Relaxed point defects in SrMgS2 (R-3m)

Each is one defect in a periodic cell, named by the atoms that it adds and removes. Nearby atoms may have rearranged, and its site needn't be the most stable one. Unless it was free, the lattice is the bulk crystal's, which may come from another functional.

One S vacancy (Mg12S23Sr12, charge +2), loosely relaxed in r2SCAN+rVV10:
47
Lattice="-7.9259 2.288 -6.4868 -1.9815 -8.008 -6.4868 -9.9074 1.144 6.4868" pbc="T T T"
Mg -9.904 -3.151 -9.894
S -6.013 -5.72 -8.315
S -11.837 -2.314 -8.323
S -7.963 -2.342 -8.318
Sr -15.886 -4.551 -6.516
Sr -9.878 -1.134 -6.48
Sr -11.965 -4.526 -6.39
Sr -7.85 -4.526 -6.356
S -7.929 -6.87 -4.661
S -9.917 -3.431 -4.657
S -11.959 -0.042 -4.692
S -13.919 -3.434 -4.635
S -5.902 -3.41 -4.608
S -3.901 -6.895 -4.539
S -17.897 -3.468 -4.542
S -7.921 0.071 -4.542
Mg -10.146 1.01 -3.403
Mg -5.7 1.008 -3.403
Mg -9.908 -5.721 -3.251
Mg -3.92 -2.264 -3.254
Mg -13.859 -5.726 -3.241
Mg -5.916 -5.722 -3.22
Mg -15.878 -2.3 -3.23
Mg -11.932 -2.298 -3.236
Mg -7.915 -2.254 -3.224
Mg -13.899 1.117 -3.238
S -11.896 -4.573 -1.868
S -7.925 -4.57 -1.877
S -9.867 -1.105 -1.861
S -1.975 -1.138 -1.861
S -15.854 2.279 -1.868
S -11.842 2.306 -1.858
S -13.882 -1.147 -1.845
S -5.944 -1.084 -1.836
Sr -5.973 -3.446 -0.052
Sr -11.856 0.017 -0.066
Sr -11.882 -6.858 -0.001
Sr -13.865 -3.45 -0.015
Sr -9.907 -3.468 -0.029
Sr -15.87 0.013 -0.013
Sr -3.939 0.019 0.007
Sr -7.923 -0.096 0.101
S -11.873 -2.218 1.778
S -13.802 1.124 1.779
S -9.884 1.159 1.812
S -7.953 -2.33 1.853
Mg -9.91 -1.132 3.247

One S vacancy (Mg12S23Sr12, charge -2), relaxed in r2SCAN+rVV10:
47
Lattice="-7.9259 2.288 -6.4868 -1.9815 -8.008 -6.4868 -9.9074 1.144 6.4868" pbc="T T T"
Mg -9.91 -3.486 -9.583
S -5.824 -5.668 -8.376
S -12.017 -2.231 -8.362
S -7.805 -2.213 -8.383
Sr -11.851 -4.556 -6.599
Sr -7.985 -4.606 -6.645
Sr -9.899 -1.224 -6.559
Sr -15.845 -4.579 -6.451
Sr -3.97 -4.577 -6.454
Sr -13.876 -1.144 -6.464
Sr -5.949 -1.145 -6.459
Sr -7.943 2.278 -6.461
S -5.99 -3.451 -4.695
S -13.828 -3.423 -4.662
S -11.877 0.007 -4.669
S -7.942 -6.857 -4.634
S -3.97 -6.88 -4.616
S -17.844 -3.437 -4.581
S -9.914 -3.446 -4.628
S -7.947 -0.003 -4.623
Mg -13.829 -5.703 -3.254
Mg -5.992 -5.693 -3.269
Mg -7.929 -2.338 -3.27
Mg -4.013 -2.313 -3.256
Mg -9.93 1.127 -3.309
Mg -9.902 -5.712 -3.239
Mg -15.793 -2.256 -3.239
Mg -11.877 -2.296 -3.249
Mg -13.873 1.157 -3.25
Mg -5.995 1.167 -3.109
S -5.956 -1.267 -1.869
S -9.915 -1.154 -1.854
S -1.968 -1.138 -1.866
S -11.903 2.284 -1.859
S -11.883 -4.579 -1.822
S -7.947 -4.586 -1.831
S -13.842 -1.128 -1.831
S -15.852 2.299 -1.823
Sr -7.896 0.032 -0.107
Sr -4.015 0.043 -0.064
Sr -9.909 -3.425 0.037
Sr -11.872 0.011 0.027
S -7.9 -2.245 1.821
S -9.857 1.178 1.821
S -11.898 -2.291 1.878
S -13.881 1.143 1.876
Mg -9.871 -1.115 3.231

One S vacancy (Mg12S23Sr12, charge -1, atomic moments summing to 0.3 μB), loosely relaxed in r2SCAN+rVV10:
47
Lattice="-7.9259 2.288 -6.4868 -1.9815 -8.008 -6.4868 -9.9074 1.144 6.4868" pbc="T T T"
Mg -9.912 -3.446 -9.634
S -5.846 -5.684 -8.363
S -11.975 -2.233 -8.356
S -7.843 -2.222 -8.367
Sr -11.861 -4.56 -6.591
Sr -7.983 -4.607 -6.642
Sr -15.846 -4.577 -6.456
Sr -3.974 -4.576 -6.461
Sr -9.901 -1.195 -6.532
Sr -5.951 -1.15 -6.463
Sr -13.872 -1.142 -6.472
Sr -7.946 2.276 -6.469
S -5.99 -3.456 -4.684
S -13.842 -3.431 -4.659
S -11.876 0.006 -4.66
S -7.94 -6.852 -4.644
S -3.963 -6.878 -4.607
S -17.854 -3.441 -4.587
S -9.907 -3.447 -4.641
S -7.939 0.005 -4.61
Mg -13.836 -5.71 -3.255
Mg -5.984 -5.702 -3.255
Mg -11.877 -2.3 -3.256
Mg -7.932 -2.328 -3.256
Mg -3.993 -2.303 -3.258
Mg -9.926 1.133 -3.256
Mg -13.876 1.161 -3.257
Mg -9.903 -5.714 -3.248
Mg -15.81 -2.263 -3.239
Mg -5.961 1.148 -3.148
S -5.94 -1.239 -1.867
S -1.977 -1.141 -1.857
S -11.917 2.294 -1.852
S -11.88 -4.576 -1.827
S -7.943 -4.585 -1.824
S -9.917 -1.166 -1.849
S -13.846 -1.128 -1.843
S -15.849 2.3 -1.828
Sr -7.899 0.021 -0.103
Sr -9.906 -3.424 0.029
Sr -11.865 0.016 0.007
Sr -4.001 0.03 -0.041
S -7.912 -2.259 1.826
S -9.875 1.165 1.825
S -11.893 -2.281 1.857
S -13.869 1.139 1.856
Mg -9.882 -1.117 3.23

One Sr vacancy (Mg12S24Sr11, charge -2), relaxed in r2SCAN+rVV10:
47
Lattice="-7.9259 2.288 -6.4868 -1.9815 -8.008 -6.4868 -9.9074 1.144 6.4868" pbc="T T T"
Mg -9.901 -3.487 -9.774
S -9.9 -5.717 -8.287
S -5.922 -5.736 -8.317
S -11.849 -2.261 -8.304
S -7.925 -2.257 -8.322
Sr -15.976 -4.568 -6.499
Sr -11.894 -4.55 -6.49
Sr -7.898 -4.552 -6.491
Sr -9.846 -1.028 -6.482
S -7.892 -6.861 -4.689
S -13.905 -3.443 -4.684
S -9.888 -3.409 -4.684
S -5.896 -3.41 -4.66
S -3.977 -6.855 -4.561
S -17.815 -3.424 -4.576
S -11.9 -0.009 -4.614
S -7.922 -0.02 -4.56
Mg -5.895 -5.733 -3.262
Mg -15.885 -2.312 -3.27
Mg -7.912 -2.242 -3.266
Mg -9.862 1.169 -3.266
Mg -5.979 1.173 -3.291
Mg -13.822 -5.752 -3.207
Mg -9.934 -5.74 -3.229
Mg -11.895 -2.332 -3.233
Mg -3.919 -2.266 -3.228
Mg -13.912 1.162 -3.233
S -11.88 -4.555 -1.94
S -7.909 -4.565 -1.876
S -1.986 -1.151 -1.926
S -15.826 2.283 -1.933
S -13.907 -1.162 -1.844
S -9.915 -1.167 -1.816
S -5.904 -1.124 -1.817
S -11.91 2.289 -1.811
Sr -13.799 -3.528 -0.008
Sr -9.968 -3.544 -0.013
Sr -5.934 -3.429 -0.009
Sr -11.908 -0.021 -0.01
Sr -7.913 -0.022 -0.004
Sr -3.827 -0.013 0.002
Sr -15.905 0.101 -0.005
S -11.878 -2.312 1.83
S -7.951 -2.318 1.803
S -9.908 1.145 1.791
S -13.881 1.159 1.823
Mg -9.9 -1.096 3.277

One Mg vacancy (Mg11S24Sr12, charge -1, atomic moments summing to 0.7 μB), loosely relaxed in r2SCAN+rVV10:
47
Lattice="-7.9259 2.288 -6.4868 -1.9815 -8.008 -6.4868 -9.9074 1.144 6.4868" pbc="T T T"
Mg -9.902 -3.444 -9.735
S -9.899 -5.721 -8.318
S -5.987 -5.709 -8.324
S -11.853 -2.299 -8.324
S -7.934 -2.334 -8.324
Sr -15.882 -4.556 -6.581
Sr -3.998 -4.578 -6.482
Sr -5.959 -1.181 -6.48
Sr -13.823 -1.122 -6.471
Sr -9.891 -1.111 -6.501
Sr -11.854 -4.606 -6.401
Sr -7.988 -4.618 -6.385
S -3.919 -6.882 -4.657
S -17.838 -3.44 -4.666
S -13.907 -3.438 -4.667
S -7.916 0.038 -4.656
S -7.814 -6.944 -4.646
S -5.947 -3.439 -4.612
S -9.915 -3.303 -4.644
S -11.859 0.011 -4.627
Mg -13.847 -5.707 -3.285
Mg -15.875 -2.305 -3.257
Mg -5.965 -5.743 -3.208
Mg -11.883 -2.302 -3.246
Mg -7.949 -2.303 -3.206
Mg -3.962 -2.292 -3.247
Mg -5.946 1.147 -3.248
Mg -13.875 1.15 -3.248
Mg -9.882 1.154 -3.238
S -11.995 -4.506 -1.85
S -13.898 -1.163 -1.866
S -1.975 -1.147 -1.886
S -15.841 2.153 -1.851
S -7.799 -4.508 -1.82
S -9.884 -1.114 -1.828
S -5.933 -1.113 -1.836
S -11.849 2.285 -1.827
Sr -11.828 -6.833 -0.109
Sr -9.903 -3.475 -0.096
Sr -11.929 -0.033 -0.024
Sr -3.921 -0.009 -0.014
Sr -7.931 0.038 0.088
S -11.899 -2.327 1.83
S -7.945 -2.326 1.818
S -13.9 1.147 1.829
S -10.033 1.068 1.814
Mg -9.88 -1.141 3.198

One interstitial S atom (Mg12S25Sr12, charge -2), loosely relaxed in r2SCAN+rVV10:
49
Lattice="-7.9259 2.288 -6.4868 -1.9815 -8.008 -6.4868 -9.9074 1.144 6.4868" pbc="T T T"
Sr -9.89 -5.711 -12.943
Mg -9.794 -3.387 -9.784
S -9.988 -5.765 -8.409
S -5.944 -5.644 -8.284
S -11.84 -2.288 -8.335
S -7.857 -2.323 -8.282
Sr -8.085 -4.668 -6.601
Sr -15.853 -4.499 -6.588
Sr -11.95 -4.605 -6.535
Sr -9.839 -1.177 -6.48
Sr -3.971 -4.565 -6.435
Sr -5.934 -1.162 -6.425
S -4.028 -2.337 -5.034
S -8.018 -6.978 -4.669
S -6.513 -3.758 -4.657
S -10.053 -3.453 -4.671
S -17.818 -3.425 -4.66
S -13.838 -3.346 -4.703
S -11.838 0.027 -4.731
S -3.966 -6.86 -4.627
S -7.927 -0.005 -4.626
Mg -6.064 -5.767 -3.328
Mg -9.939 -5.739 -3.287
Mg -13.86 -5.58 -3.265
Mg -8.033 -2.369 -3.329
Mg -15.812 -2.263 -3.259
Mg -11.936 -2.247 -3.293
Mg -13.857 1.083 -3.292
Mg -9.936 1.129 -3.275
Mg -5.852 1.221 -3.297
Mg -3.886 -2.232 -2.808
S -13.842 -1.127 -1.979
S -11.906 -4.583 -1.858
S -7.938 -4.585 -1.871
S -9.937 -1.152 -1.897
S -15.866 2.275 -1.856
S -11.911 2.268 -1.895
S -5.924 -1.097 -1.843
S -1.943 -1.117 -1.781
Sr -9.838 -3.474 -0.104
Sr -5.92 -3.42 -0.053
Sr -7.984 -0.038 -0.047
Sr -3.959 0.077 0.013
Sr -11.931 -0.027 0.121
S -7.831 -2.303 1.782
S -9.883 1.158 1.843
S -11.35 -2.485 1.872
S -13.777 1.7 1.871
Mg -9.775 -1.206 3.222

One interstitial Sr atom (Mg12S24Sr13, charge +2), loosely relaxed in r2SCAN+rVV10:
49
Lattice="-7.9259 2.288 -6.4868 -1.9815 -8.008 -6.4868 -9.9074 1.144 6.4868" pbc="T T T"
Mg -9.868 -3.511 -9.778
S -10.023 -5.806 -8.369
S -7.97 -2.353 -8.411
S -5.934 -5.713 -8.322
S -11.898 -2.564 -8.241
Sr -8.047 -4.695 -6.591
Sr -15.85 -4.604 -6.597
Sr -6.006 -1.249 -6.6
Sr -11.941 -4.743 -6.489
Sr -13.829 -1.205 -6.505
Sr -9.94 -1.233 -6.534
S -6.14 -3.616 -4.828
S -17.823 -3.504 -4.682
S -13.866 -3.485 -4.679
S -9.961 -3.527 -4.702
S -7.995 -0.098 -4.732
S -8.002 -6.918 -4.615
S -3.889 -6.882 -4.624
S -11.884 -0.127 -4.625
Mg -13.383 -5.547 -3.384
Sr -3.972 -2.646 -3.407
Mg -8.038 -2.427 -3.382
Mg -6.431 1.259 -3.433
Mg -9.855 -5.781 -3.273
Mg -5.973 -5.823 -3.251
Mg -15.839 -2.324 -3.296
Mg -11.847 -2.334 -3.275
Mg -13.913 1.044 -3.215
Mg -9.945 1.037 -3.244
Mg -3.957 0.134 -2.595
S -11.767 -4.592 -1.86
S -7.841 -4.606 -1.922
S -13.878 -1.24 -1.883
S -9.841 -1.224 -1.906
S -15.882 2.218 -1.88
S -11.916 2.188 -1.912
S -5.896 -1.022 -1.814
S -2.023 -1.029 -1.814
Sr -13.829 -3.514 -0.062
Sr -9.767 -3.515 -0.085
Sr -11.847 -0.114 -0.12
Sr -7.935 -0.074 -0.005
Sr -17.81 3.396 -0.039
Sr -3.958 -0.038 0.385
S -13.887 1.115 1.591
S -11.684 -2.449 1.678
S -7.867 -2.373 1.815
S -9.89 1.011 1.822
Mg -9.811 -1.267 3.147

One interstitial Mg atom (Mg13S24Sr12, charge +2), relaxed in r2SCAN+rVV10:
49
Lattice="-7.9259 2.288 -6.4868 -1.9815 -8.008 -6.4868 -9.9074 1.144 6.4868" pbc="T T T"
Mg -9.908 -3.483 -9.722
S -9.92 -5.726 -8.352
S -5.966 -5.7 -8.325
S -11.882 -2.313 -8.343
S -7.92 -2.316 -8.326
Sr -15.838 -4.567 -6.501
Sr -11.899 -4.588 -6.515
Sr -7.979 -4.608 -6.499
Sr -3.966 -4.551 -6.475
Sr -19.763 -4.545 -6.459
Sr -5.926 -1.16 -6.477
Sr -9.905 -1.181 -6.442
S -3.947 -6.834 -4.657
S -9.936 -3.477 -4.652
S -6.028 -3.48 -4.672
S -13.865 -3.381 -4.684
S -7.891 -0.002 -4.658
S -7.981 -6.866 -4.649
S -17.809 -3.421 -4.634
S -11.873 0.008 -4.631
Mg -5.98 -5.742 -3.264
Mg -15.875 -2.305 -3.257
Mg -11.86 -2.287 -3.307
Mg -7.966 -2.307 -3.264
Mg -13.854 1.168 -3.307
Mg -9.854 1.174 -3.322
Mg -9.852 -5.688 -3.226
Mg -5.993 1.171 -3.232
Mg -13.863 -5.255 -3.115
Mg -4.382 -2.519 -3.132
S -13.935 -1.181 -1.922
S -9.856 -1.17 -1.925
S -5.97 -1.121 -1.851
S -11.887 2.347 -1.925
S -7.915 -4.572 -1.848
S -11.864 -4.534 -1.837
S -15.805 2.29 -1.837
S -1.983 -1.136 -1.652
Sr -11.905 -0.009 -0.417
Sr -9.888 -3.428 -0.018
Sr -5.912 -3.417 -0.014
Sr -7.944 0 -0.025
Sr -3.998 0.025 0.049
S -7.873 -2.312 1.8
S -11.875 -2.233 1.818
S -13.816 1.112 1.821
S -9.969 1.109 1.828
Mg -11.891 -0.008 2.564
Mg -9.49 -1.378 3.367

S in place of one Sr atom (Mg12S25Sr11, charge +2), loosely relaxed in r2SCAN+rVV10:
48
Lattice="-7.9259 2.288 -6.4868 -1.9815 -8.008 -6.4868 -9.9074 1.144 6.4868" pbc="T T T"
S -9.926 -5.744 -12.273
Mg -9.919 -3.336 -9.592
S -9.919 -5.739 -8.36
S -5.969 -5.67 -8.411
S -11.949 -2.346 -8.402
S -7.888 -2.348 -8.404
Sr -9.924 -1.123 -6.596
Sr -15.879 -4.654 -6.492
Sr -7.937 -4.595 -6.49
Sr -11.872 -4.563 -6.443
Sr -13.867 -1.154 -6.446
S -3.627 -7.099 -4.833
S -18.217 -3.666 -4.811
S -7.95 0.385 -4.835
S -7.832 -6.873 -4.658
S -9.855 -3.361 -4.651
S -11.854 0.007 -4.655
S -5.964 -3.454 -4.647
S -13.922 -3.442 -4.638
Mg -3.944 -2.29 -3.277
Mg -13.799 -5.751 -3.196
Mg -11.84 -2.324 -3.239
Mg -13.869 1.184 -3.242
Mg -10.008 -5.794 -3.147
Mg -6.187 -5.621 -3.107
Mg -7.949 -2.563 -3.099
Mg -15.584 -2.141 -3.123
Mg -10.016 1.069 -3.101
Mg -5.859 1.07 -3.113
S -11.888 -4.579 -1.859
S -6.013 -1.179 -1.915
S -9.836 -1.149 -1.878
S -1.969 -1.146 -1.877
S -15.838 2.271 -1.859
S -11.848 2.335 -1.881
S -13.776 -1.101 -1.807
S -7.995 -4.631 -1.741
Sr -13.85 -3.453 -0.056
Sr -15.85 0.01 -0.057
Sr -3.942 -0.04 -0.108
Sr -9.98 -3.437 -0.007
Sr -7.896 -0.009 0.044
Sr -11.855 0.006 0.051
S -11.918 -2.335 1.849
S -7.953 -2.347 1.842
S -13.911 1.12 1.848
S -9.883 1.143 1.839
Mg -9.887 -1.084 3.296

S in place of one Sr atom (Mg12S25Sr11, charge -2), loosely relaxed in r2SCAN+rVV10:
48
Lattice="-7.9259 2.288 -6.4868 -1.9815 -8.008 -6.4868 -9.9074 1.144 6.4868" pbc="T T T"
Mg -9.891 -3.503 -9.749
S -5.87 -5.755 -8.298
S -7.92 -2.278 -8.283
S -9.896 -5.764 -8.243
S -11.871 -2.271 -8.246
Sr -16.016 -4.586 -6.462
Sr -11.91 -4.594 -6.48
Sr -7.891 -4.585 -6.494
Sr -9.837 -1.049 -6.485
Sr -6.021 -1.04 -6.476
Sr -3.987 -4.622 -6.389
S -7.868 -6.906 -4.701
S -13.892 -3.453 -4.676
S -9.911 -3.43 -4.677
S -5.96 -3.406 -4.608
S -11.898 0.007 -4.621
S -7.942 -0.027 -4.538
S -4.047 -6.849 -4.365
S -17.737 -3.448 -4.43
Mg -9.794 -5.881 -3.319
Mg -13.897 -5.835 -3.278
Mg -7.941 -2.264 -3.255
Mg -11.902 -2.191 -3.284
Mg -5.95 -5.753 -3.171
Mg -15.842 -2.325 -3.23
Mg -3.947 -2.321 -3.203
Mg -13.892 1.132 -3.222
Mg -5.979 1.138 -3.24
Mg -9.86 1.155 -3.223
S -11.767 -4.665 -2.239
S -2.015 -1.233 -1.991
S -15.806 2.233 -1.963
S -7.924 -4.598 -1.859
S -13.89 -1.194 -1.823
S -9.942 -1.221 -1.81
S -5.864 -1.139 -1.793
S -11.957 2.249 -1.754
S -12.15 -5.596 -0.397
Sr -10.028 -3.652 0.013
Sr -5.96 -3.438 0.004
Sr -11.914 -0.054 0.019
Sr -7.898 -0.094 -0.012
Sr -3.677 0.02 0.004
S -9.888 1.06 1.746
S -7.968 -2.367 1.812
S -11.882 -2.345 1.844
S -13.899 1.13 1.832
Mg -9.904 -1.143 3.254

S in place of one Sr atom (Mg12S25Sr11, charge -4), loosely relaxed in r2SCAN+rVV10:
48
Lattice="-7.9259 2.288 -6.4868 -1.9815 -8.008 -6.4868 -9.9074 1.144 6.4868" pbc="T T T"
Mg -9.918 -4.141 -10.393
S -9.901 -5.761 -8.346
S -5.796 -5.814 -8.229
S -11.983 -2.166 -8.205
S -7.803 -2.193 -8.23
Sr -7.836 -4.571 -6.593
Sr -11.921 -4.536 -6.57
Sr -9.825 -1.028 -6.561
Sr -16.133 -4.573 -6.47
Sr -3.752 -4.909 -6.446
S -13.92 -3.403 -4.791
S -9.819 -3.392 -4.831
S -7.954 -6.848 -4.719
S -5.91 -3.407 -4.66
S -11.913 -0.002 -4.626
S -7.937 -0.066 -4.516
S -4.414 -6.843 -4.213
S -17.415 -3.394 -4.234
Mg -11.867 -2.211 -3.38
Mg -9.997 -5.741 -3.295
Mg -7.955 -2.263 -3.297
Mg -13.783 -5.715 -3.217
Mg -3.928 -2.365 -3.221
Mg -9.935 1.096 -3.22
Mg -5.896 1.109 -3.242
Mg -13.918 1.191 -3.213
Mg -6.128 -5.602 -3.15
Mg -15.675 -2.195 -3.148
S -11.861 -4.323 -2.287
S -2.005 -1.202 -2.027
S -15.831 2.255 -2.004
S -7.998 -4.542 -1.867
S -13.859 -1.17 -1.8
S -9.933 -1.185 -1.804
S -5.881 -1.105 -1.79
S -12.056 2.213 -1.659
Sr -10.112 -3.78 0.02
Sr -6.02 -3.383 0.009
Sr -7.928 -0.032 -0.021
Sr -3.672 -0.036 0.018
Sr -15.861 0.135 0.04
Sr -11.923 -0.097 0.069
S -11.91 -6.041 0.296
S -9.914 1.145 1.743
S -7.984 -2.302 1.795
S -11.868 -2.391 1.871
S -13.868 1.159 1.851
Mg -9.895 -1.184 3.29

S in place of one Sr atom (Mg12S25Sr11, charge -1, atomic moments summing to 0.7 μB), loosely relaxed in r2SCAN+rVV10:
48
Lattice="-7.9259 2.288 -6.4868 -1.9815 -8.008 -6.4868 -9.9074 1.144 6.4868" pbc="T T T"
Mg -9.917 -3.475 -9.73
S -9.9 -5.753 -8.274
S -5.898 -5.745 -8.312
S -11.869 -2.289 -8.281
S -7.927 -2.294 -8.314
Sr -15.997 -4.579 -6.484
Sr -11.904 -4.6 -6.484
Sr -7.908 -4.576 -6.489
Sr -13.874 -1.18 -6.486
Sr -9.845 -1.054 -6.488
Sr -6.022 -1.066 -6.492
Sr -3.936 -4.647 -6.42
S -7.882 -6.893 -4.704
S -13.863 -3.483 -4.62
S -9.937 -3.447 -4.631
S -5.936 -3.434 -4.633
S -11.904 0.006 -4.636
S -7.942 -0.046 -4.553
S -4.029 -6.879 -4.466
S -17.793 -3.454 -4.479
Mg -13.961 -5.872 -3.311
Mg -9.806 -5.889 -3.327
Mg -7.934 -2.27 -3.256
Mg -11.892 -2.159 -3.292
Mg -6.012 1.102 -3.252
Mg -5.954 -5.729 -3.207
Mg -15.82 -2.307 -3.211
Mg -3.944 -2.308 -3.216
Mg -13.889 1.142 -3.231
Mg -9.858 1.134 -3.243
S -11.834 -4.742 -2.078
S -15.803 2.236 -1.955
S -7.944 -4.59 -1.856
S -2.01 -1.186 -1.946
S -13.877 -1.199 -1.823
S -9.948 -1.198 -1.813
S -5.898 -1.165 -1.806
S -11.935 2.277 -1.797
S -11.899 -5.669 -0.227
Sr -7.91 -0.065 -0.014
Sr -11.92 -0.025 0.001
Sr -3.804 -0.009 -0.01
Sr -9.944 -3.51 0.055
S -7.929 -2.354 1.828
S -13.918 1.131 1.817
S -9.907 1.077 1.771
S -11.888 -2.312 1.85
Mg -9.908 -1.116 3.278

S in place of one Sr atom (Mg12S25Sr11, charge -3, atomic moments summing to 0.7 μB), relaxed in r2SCAN+rVV10:
48
Lattice="-7.9259 2.288 -6.4868 -1.9815 -8.008 -6.4868 -9.9074 1.144 6.4868" pbc="T T T"
S -12.066 -4.543 -10.676
Mg -9.885 -3.553 -9.814
S -9.873 -5.77 -8.251
S -5.866 -5.779 -8.313
S -7.902 -2.284 -8.303
S -11.893 -2.215 -8.222
Sr -16.005 -4.593 -6.464
Sr -11.893 -4.562 -6.503
Sr -7.851 -4.6 -6.526
Sr -9.812 -1.018 -6.522
S -2.515 -7.148 -6.433
S -13.921 -3.409 -4.757
S -9.812 -3.387 -4.784
S -7.868 -6.886 -4.692
S -5.919 -3.421 -4.644
S -11.88 0.012 -4.626
S -7.921 -0.044 -4.522
S -17.688 -3.458 -4.411
Mg -9.922 -5.765 -3.306
Mg -15.803 -2.304 -3.254
Mg -7.932 -2.254 -3.27
Mg -11.857 -2.212 -3.338
Mg -13.79 -5.782 -3.196
Mg -6.039 -5.686 -3.159
Mg -3.969 -2.328 -3.235
Mg -9.861 1.111 -3.188
Mg -5.941 1.112 -3.244
Mg -13.906 1.166 -3.22
S -11.845 -4.412 -2.279
S -2.025 -1.264 -2.082
S -15.826 2.276 -1.96
S -7.946 -4.571 -1.865
S -13.897 -1.161 -1.85
S -9.915 -1.208 -1.794
S -5.842 -1.114 -1.79
S -11.984 2.222 -1.707
Sr -10.15 -3.807 -0.029
Sr -13.787 -3.567 -0.004
Sr -5.97 -3.389 0.002
Sr -11.911 -0.088 0.031
Sr -7.878 -0.074 -0.003
Sr -3.524 0.022 0.029
Sr -15.914 0.101 -0.006
S -9.885 1.094 1.75
S -11.871 -2.389 1.829
S -8.003 -2.355 1.787
S -13.888 1.125 1.808
Mg -9.882 -1.159 3.249

S in place of one Mg atom (Mg11S25Sr12, charge +2), relaxed in r2SCAN+rVV10:
48
Lattice="-7.9259 2.288 -6.4868 -1.9815 -8.008 -6.4868 -9.9074 1.144 6.4868" pbc="T T T"
Mg -9.906 -3.435 -9.732
S -9.907 -5.72 -8.351
S -5.908 -5.724 -8.327
S -11.903 -2.281 -8.339
S -7.908 -2.25 -8.325
Sr -11.9 -4.571 -6.543
Sr -7.905 -4.564 -6.547
Sr -13.88 -1.15 -6.48
Sr -9.919 -1.146 -6.504
Sr -15.834 -4.579 -6.435
Sr -7.949 2.275 -6.426
S -4.004 -6.861 -4.652
S -5.952 -3.44 -4.652
S -11.9 -0.009 -4.661
S -7.935 -0.038 -4.651
S -8.061 -6.79 -4.563
S -9.902 -3.574 -4.58
S -17.832 -3.431 -4.628
S -13.844 -3.433 -4.626
S -9.913 -5.751 -3.251
Mg -5.904 -5.708 -3.252
Mg -7.906 -2.267 -3.26
Mg -13.906 -5.721 -3.229
Mg -15.846 -2.286 -3.243
Mg -11.903 -2.262 -3.248
Mg -3.958 -2.29 -3.247
Mg -13.839 1.096 -3.25
Mg -9.914 1.141 -3.249
Mg -5.945 1.148 -3.247
S -11.774 -4.655 -1.914
S -8.028 -4.645 -1.933
S -9.917 -1.163 -1.867
S -5.947 -1.164 -1.86
S -11.912 2.289 -1.865
S -15.855 2.446 -1.929
S -13.855 -1.137 -1.833
S -1.97 -1.137 -1.846
Sr -7.926 -0.018 -0.064
Sr -13.859 -3.42 0.015
Sr -9.898 -3.421 0.041
Sr -15.83 0.001 0.019
Sr -11.878 0.004 -0.019
Sr -3.974 -0.015 -0.023
S -11.876 -2.27 1.846
S -13.843 1.138 1.85
S -7.914 -2.267 1.859
S -9.774 1.21 1.936
Mg -9.931 -1.186 3.251

S in place of one Mg atom (Mg11S25Sr12, charge -2), relaxed in r2SCAN+rVV10:
48
Lattice="-7.9259 2.288 -6.4868 -1.9815 -8.008 -6.4868 -9.9074 1.144 6.4868" pbc="T T T"
Mg -9.878 -3.457 -9.728
S -9.877 -5.702 -8.322
S -6.011 -5.688 -8.302
S -7.932 -2.368 -8.29
S -11.835 -2.276 -8.309
Sr -15.861 -4.568 -6.596
Sr -9.875 -1.042 -6.504
Sr -4.025 -4.582 -6.428
Sr -11.825 -4.549 -6.388
Sr -5.965 -1.195 -6.431
Sr -13.813 -1.119 -6.436
Sr -8.027 -4.653 -6.269
S -17.792 -3.417 -4.673
S -7.567 -6.983 -4.634
S -3.854 -6.877 -4.635
S -13.893 -3.453 -4.641
S -5.925 -3.421 -4.574
S -9.812 -3.071 -4.64
S -11.852 0.017 -4.589
S -7.878 0.094 -4.64
S -10.511 -6.023 -4.387
Mg -5.913 -5.718 -3.184
Mg -13.962 -5.636 -3.176
Mg -15.872 -2.301 -3.248
Mg -11.837 -2.312 -3.241
Mg -7.904 -2.26 -3.177
Mg -3.94 -2.272 -3.231
Mg -13.862 1.188 -3.233
Mg -9.841 1.176 -3.224
Mg -5.952 1.174 -3.236
S -13.923 -1.182 -1.87
S -12.053 -4.463 -1.784
S -7.781 -4.496 -1.776
S -9.848 -1.07 -1.778
S -5.913 -1.103 -1.809
S -1.966 -1.141 -1.85
S -15.839 2.091 -1.787
S -11.797 2.296 -1.787
Sr -11.808 -6.816 -0.116
Sr -9.901 -3.452 -0.107
Sr -11.992 -0.055 -0.121
Sr -3.854 -0.017 -0.02
Sr -7.872 0.064 0.125
S -11.887 -2.309 1.839
S -7.944 -2.305 1.84
S -13.886 1.155 1.841
S -10.271 0.909 1.892
Mg -9.87 -1.283 3.312

S in place of one Mg atom (Mg11S25Sr12, charge -4), relaxed in r2SCAN+rVV10:
48
Lattice="-7.9259 2.288 -6.4868 -1.9815 -8.008 -6.4868 -9.9074 1.144 6.4868" pbc="T T T"
Mg -9.877 -3.468 -9.839
S -13.529 -5.404 -8.523
S -11.778 -2.096 -8.371
S -9.839 -5.673 -8.311
S -5.954 -5.747 -8.338
S -7.943 -2.283 -8.328
Sr -7.916 -4.575 -6.468
Sr -11.74 -4.284 -6.539
Sr -3.959 -4.694 -6.439
Sr -9.838 -1.016 -6.417
Sr -5.963 -1.371 -6.265
Sr -15.381 -4.549 -6.151
S -3.602 -7.002 -4.874
S -7.757 -6.832 -4.815
S -17.725 -3.436 -4.672
S -9.774 -3.263 -4.657
S -7.868 0.074 -4.65
S -13.664 -3.123 -4.58
S -11.815 0.066 -4.577
S -5.933 -3.555 -4.515
Mg -14.57 1.62 -3.436
Mg -15.833 -2.3 -3.27
Mg -9.805 1.287 -3.324
Mg -6.168 -5.654 -3.173
Mg -11.787 -2.28 -3.218
Mg -3.938 -2.235 -3.199
Mg -5.966 1.103 -3.2
Mg -13.776 -5.726 -3.146
Mg -7.943 -2.304 -3.109
S -11.958 -4.478 -1.828
S -14.074 -1.461 -1.793
S -9.921 -1.063 -1.814
S -1.956 -1.147 -1.831
S -7.807 -4.539 -1.666
S -6.102 -1.033 -1.699
S -14.816 1.792 -1.137
Sr -12.292 0.219 -0.548
Sr -9.92 -3.457 -0.106
Sr -5.878 -3.265 0.035
Sr -3.866 -0.009 -0.002
Sr -8.309 0.256 0.344
S -10.842 1.619 1.236
S -11.908 -2.258 1.729
S -7.979 -2.403 1.758
S -14.019 1.04 2.074
Mg -10.136 -1.381 3.177
S -8.783 0.515 3.164
Sr -9.381 1.025 5.967
